Relaxed point defects in Sr2Cu2LiO2Se2 (I4/mmm)

Each is one defect in a periodic cell, named by the atoms that it adds and removes. Nearby atoms may have rearranged, and its site needn't be the most stable one. Unless it was free, the lattice is the bulk crystal's, which may come from another functional.

One Se vacancy (Cu18Li9O18Se17Sr18, net moment 3.2 μB), relaxed in r2SCAN+rVV10:
80
Lattice="11.8829 0 0 -5.9414 -5.9414 9.5555 0 -23.7657 19.111" pbc="T T T"
Se 0 -3.946 3.229
Se 3.978 -3.978 3.276
Se 7.905 -3.978 3.276
Cu 2.023 -4.027 4.728
Cu 9.859 -4.027 4.728
Cu 0 -5.941 4.778
Cu 3.969 -5.941 4.782
Cu 7.914 -5.941 4.782
Cu 5.941 -3.969 4.782
Se 1.981 -5.941 6.264
Se 5.941 -5.941 6.267
Se 9.902 -5.941 6.264
Sr 0 -7.899 8.046
Sr 3.966 -7.917 8.027
Sr 7.917 -7.917 8.027
O 0 -9.903 9.529
Li 1.976 -9.907 9.52
O 3.959 -9.901 9.54
O 7.924 -9.901 9.54
Li 9.907 -9.907 9.52
O -1.982 -7.924 9.54
O 1.982 -7.924 9.54
Li 5.941 -5.941 9.521
O 5.941 -11.883 9.579
Li 5.941 -9.901 9.568
O 5.941 -7.911 9.6
Sr 0 -11.883 11.041
Sr 3.951 -11.883 11.069
Sr 7.932 -11.883 11.069
Sr -3.924 -7.958 11.053
Sr 3.924 -7.958 11.053
Sr 0 -7.932 11.069
Se 5.941 -13.878 12.785
Se -1.963 -13.846 12.832
Se 1.963 -13.846 12.832
Cu 0 -17.824 14.333
Cu -1.914 -15.801 14.284
Cu 1.914 -15.801 14.284
Cu 0 -13.856 14.337
Cu -3.918 -13.797 14.284
Cu 3.918 -13.797 14.284
Cu 3.495 -17.824 14.608
Cu 8.388 -17.824 14.608
Cu 5.941 -15.378 14.608
Se 0 -15.844 15.82
Se 3.948 -15.83 15.789
Se 7.935 -15.83 15.789
Sr 1.975 -21.79 17.583
Sr 5.941 -21.808 17.602
Sr 9.908 -21.79 17.583
Sr -1.957 -17.824 17.602
Sr 1.957 -17.824 17.602
Sr 5.941 -17.824 17.552
Li 3.959 -23.766 19.124
O 5.941 -23.766 19.134
Li 7.924 -23.766 19.124
O 3.959 -21.783 19.095
O 7.923 -21.783 19.095
O -1.982 -19.806 19.095
Li 0 -19.806 19.124
O 1.982 -19.806 19.095
Li 3.965 -19.8 19.075
O 5.941 -19.804 19.085
Li 7.918 -19.8 19.075
O -3.962 -17.824 19.085
O 3.962 -17.824 19.085
O 1.969 -23.766 19.156
O 9.914 -23.766 19.156
O 0 -21.796 19.156
Sr 5.941 -21.775 20.625
Sr -2.017 -21.749 20.609
Sr 2.017 -21.749 20.609
Se -3.946 -23.766 22.34
Se 3.946 -23.766 22.34
Cu 4.027 -25.789 23.839
Cu 7.856 -25.789 23.839
Cu 0 -26.212 24.163
Se -1.994 -25.76 25.345
Se 1.994 -25.76 25.345
Se 5.941 -25.746 25.375
